Relaxed structures: Fm-3m HoAs(100) on Fm-3m TaN(100)

5 cells of HoAs(100) on 8 of TaN(100), with [031] along [001]; the film is strained by −3.7% and −3.7% in the plane and +1.0% along its normal. The learned potential PET-MAD placed the film on the substrate, for up to three pairs of terminations. DFT then relaxed up to 6 Å on each side of the interface, with the rest of the substrate held and the rest of the film rigid, and the same atoms of each slab alone.

The interface (20 As, 20 Ho, 48 N and 48 Ta atoms), relaxed in r2SCAN+rVV10:
136
Lattice="6.2063 6.2063 0 -6.2063 6.2063 0 0 0 36" pbc="T T F"
N -0.277 3.003 6.55
N 2.826 3.003 6.55
N -3.381 6.106 6.55
N -0.277 6.106 6.55
N 2.826 6.106 6.55
N 5.929 6.106 6.55
N -0.277 9.209 6.55
N 2.826 9.209 6.55
Ta 1.272 1.448 6.911
Ta -1.831 4.551 6.911
Ta 1.272 4.551 6.911
Ta 4.376 4.551 6.911
Ta -1.831 7.654 6.911
Ta 1.272 7.654 6.911
Ta 4.376 7.654 6.911
Ta 1.272 10.757 6.911
Ta -0.238 3.025 8.837
Ta 2.865 3.025 8.837
Ta -3.341 6.128 8.837
Ta -0.238 6.128 8.837
Ta 2.865 6.128 8.837
Ta 5.969 6.128 8.837
Ta -0.238 9.231 8.837
Ta 2.865 9.231 8.837
N 1.314 1.476 9.088
N -1.789 4.58 9.088
N 1.314 4.58 9.088
N 4.418 4.579 9.088
N -1.789 7.683 9.088
N 1.314 7.683 9.088
N 4.418 7.683 9.088
N 1.314 10.786 9.088
N -0.301 3.011 11.091
N 2.802 3.011 11.091
N -3.404 6.114 11.091
N -0.301 6.114 11.091
N 2.802 6.114 11.091
N 5.905 6.114 11.091
N -0.301 9.217 11.091
N 2.802 9.217 11.091
Ta 1.259 1.462 11.303
Ta -1.844 4.565 11.303
Ta 1.259 4.565 11.303
Ta 4.362 4.565 11.303
Ta -1.844 7.668 11.303
Ta 1.259 7.668 11.303
Ta 4.362 7.668 11.303
Ta 1.259 10.771 11.303
Ta -0.099 3.2 13.301
Ta -0.106 6.088 13.342
Ta 6.116 6.167 13.293
Ta -3.179 6.269 13.295
Ta 3.038 6.331 13.27
Ta -3.197 9.186 13.33
Ta 2.974 9.292 13.29
Ta -0.06 9.435 13.283
N 1.579 4.649 13.433
N 4.477 4.666 13.433
N 1.369 7.763 13.45
N -1.591 1.608 13.525
N 1.375 1.55 13.546
N -1.532 7.749 13.463
N -1.74 4.645 13.613
N 1.506 10.905 13.636
N 2.781 3.063 15.487
N 6.023 6.113 15.533
N 3.112 6.206 15.466
N -0.018 9.274 15.542
N -0.128 3.162 15.552
Ta 4.493 4.494 15.609
Ta 1.381 4.763 15.601
N -0.309 6.197 15.553
N -3.219 6.257 15.581
Ta 1.373 7.591 15.631
Ta -1.718 7.859 15.629
N 2.907 9.223 15.578
Ta 4.546 7.809 15.725
Ta 1.332 1.459 15.789
Ta -1.794 4.603 15.9
Ta 1.473 10.874 15.89
Ta 2.773 6.122 17.598
Ta -2.994 9.37 17.624
N 1.444 4.46 17.722
N 4.548 4.858 17.697
Ta -0.1 6.018 17.738
Ta -0.179 9.439 17.74
Ta -0.148 0.207 17.777
Ta -0.083 2.914 17.785
N -1.586 7.7 17.776
N 1.327 7.741 17.77
N 4.312 7.731 17.836
Ta -3.187 6.187 17.901
N -4.554 7.819 17.934
Ta 2.879 9.327 17.875
N -1.652 4.489 18.162
N 1.341 11.015 18.173
As -0.197 1.492 20.37
As 1.088 5.327 20.431
As -1.483 10.079 20.371
Ho -1.421 4.082 20.556
As -2.744 6.49 20.583
As 2.376 8.918 20.561
Ho 1.053 11.325 20.555
Ho 2.212 2.73 20.699
Ho -0.193 7.706 20.709
Ho 3.602 6.46 20.75
Ho -0.191 1.502 23.481
As 2.284 2.745 23.476
As -1.423 3.982 23.454
As -5.175 5.222 23.45
Ho 1.04 5.227 23.486
Ho -2.689 6.448 23.488
As 3.534 6.459 23.494
As -0.194 7.706 23.485
Ho 2.3 8.968 23.486
Ho -1.431 10.178 23.488
As -0.194 1.5 26.346
As 1.047 5.224 26.346
As -2.677 6.465 26.346
As 2.288 8.948 26.346
As -1.436 10.189 26.346
Ho 2.29 2.741 26.377
Ho -1.434 3.982 26.377
Ho -5.158 5.223 26.377
Ho 3.531 6.465 26.377
Ho -0.193 7.706 26.377
Ho -0.195 1.501 29.199
Ho 1.047 5.225 29.199
Ho -2.677 6.466 29.199
Ho 2.288 8.948 29.199
Ho -1.436 10.19 29.199
As 2.289 2.742 29.373
As -1.435 3.983 29.373
As -5.159 5.225 29.373
As 3.53 6.466 29.373
As -0.194 7.707 29.373

The strained slab of Fm-3m HoAs(100) alone (20 As and 20 Ho atoms), relaxed in r2SCAN+rVV10:
40
Lattice="6.2063 6.2063 0 -6.2063 6.2063 0 0 0 22.4" pbc="T T F"
As -0.236 1.463 6.774
As 1.005 5.186 6.774
As -2.718 6.428 6.775
As 2.247 8.91 6.775
As -1.477 10.152 6.774
Ho 2.247 2.704 6.956
Ho -1.477 3.945 6.956
Ho 3.488 6.428 6.956
Ho -0.236 7.669 6.957
Ho 1.006 11.393 6.957
Ho -0.235 1.461 9.741
Ho 1.006 5.185 9.741
Ho -2.717 6.426 9.741
Ho 2.248 8.909 9.741
Ho -1.476 10.15 9.741
As 2.248 2.702 9.784
As -1.476 3.943 9.784
As 3.489 6.426 9.784
As -0.235 7.667 9.784
As 1.006 11.391 9.784
As -0.234 1.459 12.65
As 1.007 5.183 12.65
As -2.717 6.424 12.65
As 2.248 8.906 12.65
As -1.475 10.148 12.65
Ho 2.25 2.699 12.68
Ho -1.474 3.94 12.68
Ho 3.491 6.423 12.68
Ho -0.233 7.664 12.68
Ho 1.009 11.388 12.68
Ho -0.234 1.46 15.503
Ho 1.007 5.183 15.503
Ho -2.717 6.425 15.503
Ho 2.248 8.907 15.503
Ho -1.476 10.148 15.503
As 2.249 2.701 15.676
As -1.475 3.942 15.676
As 3.49 6.425 15.676
As -0.234 7.666 15.676
As 1.008 11.39 15.676
